Relaxed point defects in Tl3Ga9O2S13 (P-6)

Each is one defect in a periodic cell, named by the atoms that it adds and removes. Nearby atoms may have rearranged, and its site needn't be the most stable one. Unless it was free, the lattice is the bulk crystal's, which may come from another functional.

P in place of one S atom (Ga18O4PS25Tl6, charge -1), loosely relaxed in r2SCAN:
54
Lattice="9.6425 0 0 4.8212 8.3506 0 0 0 14.885" pbc="T T T"
Tl 4.865 8.334 0.046
Tl 9.822 5.544 0.158
Ga 6.286 1.641 1.74
O 4.797 2.792 1.691
Ga 5.029 4.668 1.728
Ga 3.016 2.076 1.826
S 8.29 2.657 1.808
S 12.803 5.899 1.814
S 7.798 8.155 1.804
S 9.63 5.579 3.638
Tl 9.631 0.338 3.703
S 6.124 0.403 3.716
P 1.897 2.758 3.716
Ga 8.124 3.834 3.718
Ga 11.915 5.03 3.715
S 6.187 5.11 3.721
Ga 8.824 7.733 3.718
Ga 3.024 2.066 5.598
S 8.297 2.669 5.628
S 12.793 5.898 5.62
S 7.816 8.143 5.64
Ga 6.294 1.647 5.688
O 4.798 2.791 5.741
Ga 5.024 4.668 5.71
S 6.309 0.223 7.436
S 6.32 5.315 7.435
Tl 9.949 5.527 7.367
Tl 4.877 8.338 7.362
S 1.868 2.725 7.459
Ga 6.333 1.62 9.184
Ga 3.079 2.035 9.192
O 4.827 2.772 9.219
Ga 5.072 4.654 9.165
S 12.813 5.848 9.247
S 8.321 2.655 9.264
S 7.79 8.149 9.29
S 9.656 5.545 11.115
Tl 9.629 0.168 11.154
S 6.184 0.362 11.16
S 2.063 2.8 11.163
Ga 8.111 3.824 11.162
S 6.21 5.135 11.161
Ga 11.924 5.112 11.168
Ga 8.896 7.722 11.164
S 7.797 8.145 13.042
Ga 6.332 1.622 13.136
Ga 3.076 2.034 13.136
S 8.321 2.662 13.062
O 4.826 2.772 13.103
S 12.81 5.847 13.084
Ga 5.068 4.654 13.154
S 6.307 0.217 14.879
S 1.861 2.738 14.858
S 6.319 5.316 14.883

P in place of one S atom (Ga18O4PS25Tl6, charge +1), loosely relaxed in r2SCAN:
54
Lattice="9.6425 0 0 4.8212 8.3506 0 0 0 14.885" pbc="T T T"
S 6.225 0.166 0
S 6.38 5.217 0.029
O 4.807 2.793 1.643
Ga 6.242 1.576 1.714
Ga 3.046 2.123 1.717
Ga 5.003 4.692 1.712
S 8.252 2.67 1.803
S 12.768 5.904 1.771
S 7.417 8.233 2.002
Tl 9.934 1.328 3.402
S 9.56 5.635 3.423
S 6.031 0.414 3.702
Ga 7.994 3.976 3.698
S 6.086 5.167 3.744
Ga 11.849 5.285 3.739
P 2.266 2.94 3.772
Ga 8.742 7.757 3.775
S 8.357 2.603 5.464
Ga 6.297 1.621 5.692
S 12.736 5.916 5.702
S 7.806 8.119 5.736
Ga 3.089 2.018 5.782
O 4.832 2.793 5.791
Ga 4.976 4.681 5.775
S 6.356 0.216 7.424
Tl 4.903 8.226 7.363
S 1.861 2.715 7.512
S 6.34 5.253 7.452
Tl 9.913 5.601 7.634
Ga 6.35 1.596 9.203
Ga 3.09 1.981 9.236
O 4.832 2.727 9.24
Ga 5.088 4.603 9.208
S 8.339 2.631 9.253
S 12.84 5.825 9.277
S 7.804 8.094 9.305
Tl 9.622 0.105 11.048
S 6.195 0.299 11.153
S 2.057 2.763 11.176
Ga 8.139 3.757 11.175
S 6.247 5.086 11.183
Ga 11.953 5.073 11.193
S 9.678 5.493 11.232
Ga 8.901 7.668 11.186
Ga 6.328 1.562 13.111
Ga 3.079 1.978 13.113
S 8.322 2.581 13.079
O 4.825 2.714 13.117
S 12.845 5.775 13.131
S 7.798 8.096 13.068
Ga 5.109 4.582 13.156
Tl 4.818 8.174 14.677
S 1.813 2.692 14.834
Tl 9.892 5.475 14.756

P in place of one S atom (Ga18O4PS25Tl6, atomic moments summing to 0.5 μB), loosely relaxed in r2SCAN:
54
Lattice="9.6425 0 0 4.8212 8.3506 0 0 0 14.885" pbc="T T T"
Ga 6.344 1.658 1.729
Ga 3.054 2.008 1.676
O 4.812 2.779 1.721
Ga 5.029 4.666 1.709
S 8.341 2.688 1.801
S 12.83 5.95 1.787
S 7.79 8.121 1.822
S 9.644 5.582 3.601
S 6.182 0.413 3.715
P 2.258 2.888 3.715
Ga 8.112 3.827 3.721
S 6.183 5.098 3.719
Ga 11.918 5.223 3.723
Ga 8.903 7.766 3.724
Tl 4.883 8.272 3.708
S 8.352 2.704 5.639
S 7.808 8.106 5.629
Ga 6.352 1.669 5.696
O 4.811 2.78 5.706
Ga 5.019 4.667 5.722
S 12.807 5.941 5.662
Ga 3.057 2.001 5.75
S 6.289 0.233 7.427
S 6.305 5.325 7.436
Tl 9.585 0.02 7.457
S 1.871 2.761 7.481
Tl 9.653 5.578 7.465
Ga 6.323 1.624 9.187
Ga 3.074 2.039 9.215
O 4.821 2.776 9.213
Ga 5.069 4.658 9.179
S 12.823 5.861 9.243
S 8.312 2.653 9.258
S 7.778 8.157 9.295
S 9.651 5.542 11.04
Tl 9.62 0.097 11.155
S 6.182 0.364 11.16
S 2.051 2.809 11.161
Ga 8.11 3.818 11.165
S 6.211 5.134 11.163
Ga 11.926 5.127 11.161
Ga 8.897 7.719 11.164
S 7.792 8.135 13.037
Ga 6.334 1.641 13.123
Ga 3.082 2.024 13.1
S 8.324 2.68 13.075
O 4.82 2.778 13.099
Ga 5.04 4.664 13.134
S 12.789 5.863 13.084
Tl 9.577 0.028 14.84
S 1.872 2.76 14.825
S 6.29 0.236 14.873
S 6.293 5.328 14.868
Tl 9.629 5.595 14.88
